Relaxed structures from a DFT study of a vacancy of Si next to interstitial Li in SiO2 (P3221)

They can include metastable forms, forms that only their symmetry keeps from distorting, and reference structures, such as a clean host or a free molecule. Many lattices were held, and may come from another functional. Learned potentials proposed many of the starting structures, and made any amorphous part.

A supercell with the defect (1 Li, 96 O and 47 Si atoms, charge -2, net moment 1 μB), relaxed in HSE06:
144
Lattice="-12.2981 4.2602 0 -2.4596 -12.7805 0 7.3788 4.2602 10.8321" pbc="T T T"
Si -8.522 -6.275 0.004
Si -3.603 -6.204 0.001
Si -1.178 -2.026 0.031
Si -6.154 -1.963 0.066
Si -6.068 -10.477 0.185
O -7.004 2.52 0.235
O -4.465 -10.257 0.508
O -11.967 -6.064 0.561
O -7.063 -6.026 0.638
O -2.144 -5.976 0.644
O -4.672 -1.759 0.67
O -9.57 -1.712 0.689
O -12.022 2.443 0.674
O -12.011 -2.531 1.124
O -9.5 1.794 1.138
O -2.089 -11.021 1.198
O -9.523 -6.73 1.179
O -4.594 -6.69 1.172
O -7.159 -2.55 1.185
O -2.209 -2.545 1.156
O -4.32 1.921 1.55
Li -6.165 1.665 1.597
Si -3.587 -10.761 1.758
Si -11.008 -6.558 1.765
Si -6.06 -6.483 1.813
Si -1.146 -6.509 1.793
Si -3.65 -2.239 1.814
Si -10.938 1.981 1.788
Si -8.602 -2.292 1.86
O -9.167 -3.743 2.329
O -6.722 0.129 2.32
O -11.524 -7.939 2.397
O -1.682 -7.877 2.447
O -1.65 0.651 2.429
O -6.512 -7.849 2.495
O -4.158 -3.607 2.491
O -11.45 0.6 2.463
O -3.547 -9.642 2.927
O -11.025 -5.452 2.947
O -5.868 3.026 2.874
O -1.046 -5.396 2.952
O -6.032 -5.345 2.955
O 1.363 -1.157 2.961
O -3.505 -1.131 2.966
O -8.647 -1.377 3.182
Si -7.462 -8.599 3.562
Si -2.612 -8.523 3.597
Si -10.034 -4.33 3.551
Si -0.094 -4.276 3.613
Si -5.093 -4.236 3.639
Si -7.592 -0.15 3.559
Si -2.578 0.02 3.587
Si -9.959 4.218 3.584
O -8.487 -7.523 4.245
O -8.518 1.054 4.204
O -3.538 -7.392 4.267
O -10.926 -3.192 4.259
O -6.03 -3.131 4.323
O -1.033 -3.147 4.27
O -3.496 1.098 4.329
O 1.442 1.113 4.267
O -1.674 -9.171 4.739
O -9.063 -4.985 4.661
O -1.601 -0.63 4.709
O -9.012 3.584 4.722
O -4.142 -4.893 4.766
O 0.797 -4.941 4.78
O -4.044 3.654 4.765
O -6.77 -0.661 4.9
Si -8.557 -6.352 5.347
Si -8.533 2.171 5.346
Si -3.622 -6.267 5.421
Si 1.299 -6.332 5.417
Si -1.147 -2.005 5.404
Si 1.331 2.247 5.403
Si -3.577 2.267 5.42
Si -6.156 -2.007 5.479
O -7.093 -6.094 5.964
O -7.083 2.412 6.017
O -2.173 -6.027 6.069
O -9.572 -1.83 6.108
O 0.275 -1.783 6.121
O -4.694 -1.725 6.105
O -2.117 2.498 6.064
O 2.766 2.55 6.07
O 0.261 -6.845 6.543
O -2.22 -2.482 6.512
O 2.753 -2.498 6.549
O -4.64 -6.755 6.571
O 0.331 1.736 6.561
O -4.59 1.811 6.595
O -7.093 6.041 6.565
O -7.113 -2.591 6.652
Si -6.112 -6.509 7.174
Si -1.164 -6.528 7.232
Si -3.649 -2.246 7.213
Si -6.068 2.01 7.196
Si -1.12 1.982 7.218
Si 3.767 2.061 7.24
Si -8.556 -2.252 7.284
Si 1.327 -2.255 7.253
O -1.644 0.59 7.841
O -1.724 -7.868 7.914
O -4.162 -3.625 7.86
O -6.523 0.649 7.924
O 3.229 0.696 7.897
O -4.152 4.91 7.869
O 3.188 -7.813 8.035
O 0.851 -3.615 7.959
O -6.124 -5.314 8.25
O -1.016 -5.357 8.309
O 3.844 -5.307 8.348
O -6.05 3.175 8.319
O -3.53 -1.136 8.38
O 1.408 -1.097 8.377
O -1.065 3.081 8.379
O 3.832 3.175 8.402
Si -5.159 -4.246 8.979
Si -7.51 0.043 9.045
Si -2.575 -0.009 9.017
Si -5.095 4.273 9.009
Si -0.117 -4.28 9.085
Si 2.297 0.063 9.053
Si -0.229 4.288 9.062
Si 2.243 -8.474 9.16
O -6.083 -3.069 9.601
O -1.305 5.344 9.602
O -1.076 -3.124 9.675
O 3.858 -3.061 9.673
O -3.489 1.146 9.665
O 1.343 1.166 9.724
O -6.028 5.401 9.674
O 1.28 -7.413 9.88
O -4.335 -4.922 10.149
O 0.815 -4.881 10.24
O -6.61 -0.597 10.224
O -1.646 -0.635 10.172
O 3.258 -0.564 10.193
O -4.18 3.612 10.159
O 0.705 3.644 10.206
O 5.675 3.625 10.256
Si -1.112 6.53 10.75
Si -6.077 -2.002 10.81
Si -3.607 2.263 10.824
